Relaxed crystal structures

La2Zn3P4 (P63/mmc), relaxed in r2SCAN+rVV10:
{"group": "P6_3/mmc", "cell": {"a": 4.031, "c": 28.688}, "sites": [["La", "4f", "1/3", "2/3", 0.5635], ["Zn", "2c", "1/3", "2/3", 0.25], ["Zn", "4f", "1/3", "2/3", 0.6678], ["P", "2a", 0, 0, 0], ["P", "2d", "1/3", "2/3", 0.75], ["P", "4f", "1/3", "2/3", 0.1328]]}

La2Zn3P4 (P63/mmc), relaxed in r2SCAN+rVV10:
{"group": "P6_3/mmc", "cell": {"a": 4.085, "c": 27.197}, "sites": [["La", "4f", "1/3", "2/3", 0.5668], ["Zn", "2c", "1/3", "2/3", 0.25], ["Zn", "4e", 0, 0, 0.1623], ["P", "2a", 0, 0, 0], ["P", "2b", 0, 0, 0.25], ["P", "4f", "1/3", "2/3", 0.1324]]}

La2Zn3P4 (P-3m1), relaxed in r2SCAN+rVV10:
{"group": "P-3m1", "cell": {"a": 8.237, "c": 6.69}, "sites": [["La", "1a", 0, 0, 0], ["La", "3e", 0.5, 0, 0], ["Zn", "6i", 0.1688, 0.8312, 0.6259], ["P", "6i", 0.1652, 0.8348, 0.2666], ["P", "2d", "1/3", "2/3", 0.739]]}

La2Zn3P4 (P21/m), relaxed in r2SCAN+rVV10:
{"group": "P2_1/m", "cell": {"a": 10.046, "b": 4.05, "c": 9.41, "beta": 97.44}, "sites": [["La", "2e", 0.1788, 0.25, 0.3937], ["La", "2e", 0.4352, 0.75, 0.7591], ["Zn", "2e", 0.8509, 0.75, 0.246], ["Zn", "2e", 0.8952, 0.75, 0.9661], ["Zn", "2e", 0.3117, 0.75, 0.1003], ["P", "2e", 0.1484, 0.75, 0.62], ["P", "2e", 0.071, 0.75, 0.1658], ["P", "2e", 0.399, 0.75, 0.3461], ["P", "2e", 0.6689, 0.75, 0.0386]]}

La2Zn3P4 (Pmn21), relaxed in r2SCAN+rVV10:
{"group": "Pmn2_1", "cell": {"a": 3.95, "b": 9.182, "c": 10.159}, "sites": [["La", "2a", 0, 0.0089, 0.321], ["La", "2a", 0, 0.4818, 0.2055], ["Zn", "2a", 0, 0.809, 0.6038], ["Zn", "2a", 0, 0.3041, 0.9063], ["Zn", "2a", 0, 0.8031, 0.0505], ["P", "2a", 0, 0.2382, 0.6832], ["P", "2a", 0, 0.7316, 0.8253], ["P", "2a", 0, 0.0659, 0.0342], ["P", "2a", 0, 0.5787, 0.4867]]}

La2Zn3P4 (Pmc21), relaxed in r2SCAN+rVV10:
{"group": "Pmc2_1", "cell": {"a": 3.947, "b": 10.204, "c": 9.106}, "sites": [["La", "2a", 0, 0.0618, 0.2448], ["La", "2b", 0.5, 0.4489, 0.759], ["Zn", "2a", 0, 0.3492, 0.0624], ["Zn", "2b", 0.5, 0.1496, 0.9477], ["Zn", "2a", 0, 0.7836, 0.0606], ["P", "2b", 0.5, 0.0772, 0.514], ["P", "2a", 0, 0.4351, 0.4796], ["P", "2a", 0, 0.7773, 0.324], ["P", "2b", 0.5, 0.7311, 0.6793]]}

La2Zn3P4 (P21/m), relaxed in r2SCAN+rVV10:
{"group": "P2_1/m", "cell": {"a": 13.678, "b": 3.95, "c": 13.682, "beta": 96.23}, "sites": [["La", "2e", 0.0329, 0.25, 0.7131], ["La", "2e", 0.5205, 0.25, 0.2251], ["La", "2e", 0.2236, 0.25, 0.0382], ["La", "2e", 0.7139, 0.25, 0.5135], ["Zn", "2e", 0.0753, 0.25, 0.4764], ["Zn", "2e", 0.5807, 0.25, 0.9786], ["Zn", "2e", 0.9726, 0.25, 0.0797], ["Zn", "2e", 0.4849, 0.25, 0.5737], ["Zn", "2e", 0.8001, 0.25, 0.756], ["Zn", "2e", 0.2662, 0.25, 0.7998], ["P", "2e", 0.3384, 0.25, 0.6514], ["P", "2e", 0.8248, 0.25, 0.1532], ["P", "2e", 0.1518, 0.25, 0.3293], ["P", "2e", 0.6512, 0.25, 0.8305], ["P", "2e", 0.9289, 0.25, 0.8978], ["P", "2e", 0.415, 0.25, 0.3999], ["P", "2e", 0.4023, 0.25, 0.9252], ["P", "2e", 0.8974, 0.25, 0.4231]]}

La2Zn3P4 (P-3m1), relaxed in r2SCAN+rVV10:
{"group": "P-3m1", "cell": {"a": 4.084, "c": 81.701}, "sites": [["La", "1a", 0, 0, 0], ["La", "2d", "1/3", "2/3", 0.9557], ["La", "2d", "1/3", "2/3", 0.0886], ["La", "2c", 0, 0, 0.133], ["La", "2c", 0, 0, 0.2553], ["La", "2c", 0, 0, 0.3776], ["La", "1b", 0, 0, 0.5], ["Zn", "2d", "1/3", "2/3", 0.8352], ["Zn", "2d", "1/3", "2/3", 0.1932], ["Zn", "2d", "1/3", "2/3", 0.7767], ["Zn", "2d", "1/3", "2/3", 0.2873], ["Zn", "2d", "1/3", "2/3", 0.6839], ["Zn", "2d", "1/3", "2/3", 0.3457], ["Zn", "2d", "1/3", "2/3", 0.5904], ["Zn", "2d", "1/3", "2/3", 0.4387], ["Zn", "2d", "1/3", "2/3", 0.532], ["P", "2d", "1/3", "2/3", 0.0222], ["P", "2c", 0, 0, 0.0666], ["P", "2d", "1/3", "2/3", 0.889], ["P", "2d", "1/3", "2/3", 0.1552], ["P", "2d", "1/3", "2/3", 0.8058], ["P", "2d", "1/3", "2/3", 0.2335], ["P", "2d", "1/3", "2/3", 0.7226], ["P", "2d", "1/3", "2/3", 0.3165], ["P", "2d", "1/3", "2/3", 0.6442], ["P", "2d", "1/3", "2/3", 0.3996], ["P", "2d", "1/3", "2/3", 0.5612], ["P", "2d", "1/3", "2/3", 0.4781]]}

La2Zn3P4 (Pmc21), relaxed in r2SCAN+rVV10:
{"group": "Pmc2_1", "cell": {"a": 3.949, "b": 20.365, "c": 9.144}, "sites": [["La", "2a", 0, 0.0332, 0.2364], ["La", "2a", 0, 0.5246, 0.2489], ["La", "2b", 0.5, 0.7236, 0.767], ["La", "2b", 0.5, 0.2206, 0.745], ["Zn", "2a", 0, 0.1777, 0.0501], ["Zn", "2a", 0, 0.6716, 0.0609], ["Zn", "2b", 0.5, 0.5763, 0.9423], ["Zn", "2b", 0.5, 0.074, 0.9399], ["Zn", "2a", 0, 0.8937, 0.0553], ["Zn", "2b", 0.5, 0.3576, 0.947], ["P", "2a", 0, 0.2172, 0.4842], ["P", "2a", 0, 0.7116, 0.4844], ["P", "2b", 0.5, 0.532, 0.5266], ["P", "2b", 0.5, 0.039, 0.504], ["P", "2a", 0, 0.8907, 0.3171], ["P", "2a", 0, 0.3826, 0.3251], ["P", "2b", 0.5, 0.8629, 0.6664], ["P", "2b", 0.5, 0.3637, 0.6844]]}

La2Zn3P4 (P21/m), relaxed in r2SCAN+rVV10:
{"group": "P2_1/m", "cell": {"a": 9.574, "b": 4.046, "c": 9.912, "beta": 94.59}, "sites": [["La", "2e", 0.1095, 0.25, 0.3497], ["La", "2e", 0.3164, 0.25, 0.7556], ["Zn", "2e", 0.4163, 0.25, 0.0988], ["Zn", "2e", 0.6105, 0.25, 0.5403], ["Zn", "2e", 0.9035, 0.25, 0.048], ["P", "2e", 0.0146, 0.25, 0.8354], ["P", "2e", 0.4333, 0.25, 0.3373], ["P", "2e", 0.6577, 0.25, 0.012], ["P", "2e", 0.822, 0.25, 0.4359]]}

Ac2Zn3P4 (Pmn21), no spin, relaxed in r2SCAN+rVV10:
{"group": "Pmn2_1", "cell": {"a": 4.05, "b": 9.394, "c": 10.313}, "sites": [["Ac", "2a", 0, 0.0072, 0.321], ["Ac", "2a", 0, 0.4818, 0.1974], ["Zn", "2a", 0, 0.8111, 0.6048], ["Zn", "2a", 0, 0.297, 0.8971], ["Zn", "2a", 0, 0.8084, 0.0464], ["P", "2a", 0, 0.239, 0.674], ["P", "2a", 0, 0.733, 0.8238], ["P", "2a", 0, 0.0694, 0.0343], ["P", "2a", 0, 0.5947, 0.4773]]}

Ac2Zn3P4 (P21/m), no spin, relaxed in r2SCAN+rVV10:
{"group": "P2_1/m", "cell": {"a": 9.808, "b": 4.128, "c": 9.997, "beta": 93.59}, "sites": [["Ac", "2e", 0.1107, 0.25, 0.3397], ["Ac", "2e", 0.32, 0.25, 0.7543], ["Zn", "2e", 0.4204, 0.25, 0.1012], ["Zn", "2e", 0.6108, 0.25, 0.5397], ["Zn", "2e", 0.8951, 0.25, 0.0409], ["P", "2e", 0.0255, 0.25, 0.844], ["P", "2e", 0.4369, 0.25, 0.3407], ["P", "2e", 0.654, 0.25, 0.0019], ["P", "2e", 0.8214, 0.25, 0.44]]}
